Relaxed point defects in GaTe (C2/m)

Each is one defect in a periodic cell, named by the atoms that it adds and removes. Nearby atoms may have rearranged, and its site needn't be the most stable one. Unless it was free, the lattice is the bulk crystal's, which may come from another functional.

One interstitial Li atom (Ga24LiTe24, charge -1), loosely relaxed in r2SCAN+rVV10:
49
Lattice="-8.7972 6.1258 0.063 -2.7093 4.0839 10.1894 8.7972 10.2096 -0.063" pbc="T T T"
Te 2.594 14.267 0.148
Te 2.581 6.149 0.523
Te -6.132 8.217 0.501
Te 2.613 10.178 0.532
Ga -7.822 6.149 0.747
Ga 0.896 4.085 0.768
Ga 0.95 12.251 0.817
Ga 0.867 8.192 0.86
Ga 3.493 14.401 2.699
Ga -5.232 8.277 3.029
Ga 3.443 10.257 3.058
Ga -5.41 12.231 3.131
Te 5.209 12.223 3.105
Te -0.136 4.06 3.245
Te -3.573 6.228 3.252
Te -0.116 8.215 3.349
Te -3.573 10.336 3.328
Te 0.436 16.169 3.279
Te 0.079 12.342 3.354
Te -3.71 14.283 3.418
Ga 1.259 6.105 4.242
Ga -7.334 8.223 4.223
Ga 1.374 10.224 4.332
Li -1.962 16.409 4.388
Ga 2.008 13.825 4.574
Ga 4.135 12.573 5.647
Ga -4.152 6.102 5.854
Ga -4.031 10.232 5.95
Ga -4.158 14.282 6.045
Te -2.801 4 6.807
Te -2.646 8.113 6.824
Te -7.874 8.157 6.81
Te 0.864 6.023 6.861
Te 0.835 10.127 6.942
Te -2.607 12.267 6.927
Te -2.953 16.467 6.923
Te 0.799 14.308 7.02
Ga -6.235 6.06 7.123
Ga 2.521 8.092 7.15
Ga -6.164 10.167 7.116
Ga 2.499 12.215 7.439
Ga -3.614 8.145 9.313
Ga 5.145 14.307 9.29
Ga -3.635 12.243 9.398
Ga -3.678 16.315 9.495
Te -5.346 6.148 9.645
Te -5.323 10.19 9.657
Te -5.377 14.261 9.738
Te 3.496 12.277 9.932

One interstitial Li atom (Ga48LiTe48, charge +1), relaxed in r2SCAN+rVV10:
97
Lattice="-8.7972 10.2096 0.063 -11.5065 -2.0419 10.2524 6.0879 10.2096 10.1263" pbc="T T T"
Ga -7.924 10.207 0.9
Ga -5.388 4.086 3.095
Ga -5.399 8.173 3.093
Te -3.685 2.039 3.311
Te -0.2 4.057 3.317
Te -3.695 6.132 3.304
Te -8.957 6.123 3.388
Te -8.973 10.193 3.384
Ga -7.493 4.078 4.292
Ga -7.496 8.159 4.301
Ga -7.531 12.233 4.31
Ga -3.978 2.037 5.931
Ga -3.983 6.137 5.925
Ga -12.776 8.158 6.015
Ga -4.003 10.218 5.954
Ga -4.011 14.303 6.036
Te -2.494 4.087 6.787
Te -7.784 -0.005 6.926
Te -7.801 4.069 6.93
Te -11.321 6.118 6.948
Te 0.959 6.119 6.901
Te -7.784 8.146 6.935
Te -2.534 8.174 6.862
Te -11.324 10.205 6.927
Te 0.982 10.21 6.861
Te -7.805 12.236 6.936
Te -2.542 12.248 6.89
Ga -6.096 2.044 7.106
Ga -6.097 6.092 7.109
Ga 2.661 8.157 7.12
Ga -14.883 8.16 7.205
Ga -6.1 10.194 7.16
Ga -6.135 14.286 7.19
Ga -3.46 4.078 9.257
Ga -12.394 2.04 9.422
Ga -12.384 6.116 9.418
Ga -3.533 8.195 9.358
Ga -12.34 10.162 9.414
Ga -3.589 12.243 9.373
Ga -3.601 16.329 9.386
Te -5.211 2.053 9.648
Te 3.495 8.168 9.645
Te 3.489 12.258 9.624
Te -14.097 4.087 9.731
Te -5.209 6.103 9.65
Te -14.084 8.167 9.748
Te -5.282 10.19 9.695
Te -5.301 14.284 9.714
Te -0.096 10.219 10.695
Te -0.126 14.294 10.69
Te -8.92 4.075 10.784
Te -17.724 6.129 10.813
Te -8.902 8.144 10.753
Te -17.725 10.209 10.811
Te -8.865 12.224 10.753
Te -8.853 16.357 10.755
Ga -1.781 8.178 11.026
Ga -1.818 12.249 11.027
Ga -10.519 14.298 11.018
Ga -1.826 16.337 11.034
Ga -10.637 2.032 11.093
Ga -10.631 6.124 11.093
Ga -10.589 10.198 11.081
Li -5.26 4.07 11.874
Ga 0.708 10.212 13.229
Ga -8.136 8.216 13.288
Ga -16.948 10.165 13.344
Ga -8.075 12.255 13.294
Ga -8.065 16.343 13.294
Ga -8.213 4.087 13.355
Te -2.866 8.176 13.487
Te -11.676 10.208 13.542
Te -6.392 10.202 13.53
Te -2.864 12.248 13.506
Te -11.591 14.298 13.504
Te -6.385 14.29 13.524
Te -6.381 18.383 13.516
Te -11.706 6.134 13.567
Te -6.478 6.125 13.579
Te -15.208 8.173 13.578
Te -15.285 12.247 13.639
Ga -1.398 10.212 14.42
Ga -10.315 4.072 14.529
Ga -10.235 8.159 14.492
Ga -10.187 12.204 14.478
Ga -10.178 16.385 14.479
Ga -6.715 6.117 16.226
Ga -6.711 10.208 16.16
Ga -6.689 14.288 16.152
Te -5.246 8.168 17.082
Te -5.242 12.238 17.078
Te -10.517 12.261 17.097
Te -10.509 16.338 17.099
Te -14.038 14.291 17.159
Ga -8.824 10.207 17.34
Ga -8.807 14.292 17.32
Ga -6.312 8.17 19.557
